Computed properties of Ti6Sb2O (C2/m)

This crystal was modelled from Ti6As2O (C2/m; itself a constructed crystal) by replacing As by P, then replacing P by Sb.

The geometry is from r2SCAN (our DFT code, 500 eV cutoff) under symmetry constraints. Values from the hybrid HSE06 (our DFT code), PBEsol (our DFT code) and the machine-learned potential SevenNet-0 follow a separate relaxation.

Computing times, on virtual CPUs of a shared AMD EPYC server
Method | k-points | One run
r2SCAN (our DFT code) | 11×11×5 | 1.8 min on 1 CPU
r2SCAN (VASP) | 11×11×5 | not given
PBEsol (our DFT code) | 11×11×5 | 81 s on 1 CPU
r2SCAN (our DFT code, second run) | 11×11×5 | 73 s on 1 CPU
HISS (our DFT code) | 10×10×5 | 74 s on 12 CPUs
HSE06 (our DFT code) | 10×10×5 | 56 s on 12 CPUs
SevenNet-0 | n/a | under 1 s on 1 CPU
PBEsol+DMFT (w2dynamics) | 10×10×4 | not given
One run is the wall time to compute the 9-atom cell from scratch, at fixed geometry with those k-points, plus any analysis of its bands, orbitals and charges, which differs between methods. DMFT's k-points and times are for primitive cells, which can have fewer atoms, and one run covers its bands and all the iterations of its loop.

HSE06 tends to make a metal's bands too wide and its moments too large, so a GGA is often nearer to measurement. The density of states is a broadened average over interpolated bands, and can be 20% or more from the value at the Fermi level itself.

The crystal is monoclinic (C2/m). Its primitive cell in POSCAR format:
Ti6Sb2O
1.0
5.268 -1.7092 0.0028
5.268 1.7092 0.0028
-0.0674 0 8.2166
O Ti Sb
1 6 2
Direct
0 0 0
0.0385 0.0385 0.7389
0.9615 0.9615 0.2611
0.3738 0.3738 0.5454
0.6262 0.6262 0.4546
0.382 0.382 0.9669
0.618 0.618 0.0331
0.2469 0.2469 0.2479
0.7531 0.7531 0.7521

At 0 K, PBEsol finds no imaginary vibration at the zone centre.

Property | Method and value
Formation energy (eV/atom) | r2SCAN gives −0.922, HSE06 gives −0.890, PBEsol gives −0.917, SevenNet-0 gives −0.837
Volume per atom (Å³) | r2SCAN gives 16.44, HSE06 gives 16.19, PBEsol gives 16.01, SevenNet-0 gives 16.82
Bulk modulus (GPa) | PBEsol gives 138, SevenNet-0 gives 130
Density of states at E_F (states/eV per atom) | r2SCAN gives 0.81, HSE06 gives 0.57, PBEsol gives 0.84
Shear modulus (GPa) | PBEsol gives 42, SevenNet-0 gives 33
Debye temperature from elasticity (K) | PBEsol gives 345, SevenNet-0 gives 308
Highest phonon at Γ (cm⁻¹) | PBEsol gives 466, SevenNet-0 gives 334

It has no band gap in r2SCAN, and the states at the Fermi level are mainly Ti d. It has none in HISS or HSE06 either. Dynamical mean-field theory (PBEsol+DMFT in w2dynamics; U = 4.6 eV and J = 0.57 eV on Ti d; a static U of 8 eV on O p and 2 eV on Sb p) describes the paramagnet at 600 K. Such results depend on U and J, and some true Mott insulators stay metals. The paramagnet is a Fermi liquid. It has a mass enhancement of 1.3 and no large unscreened d moment.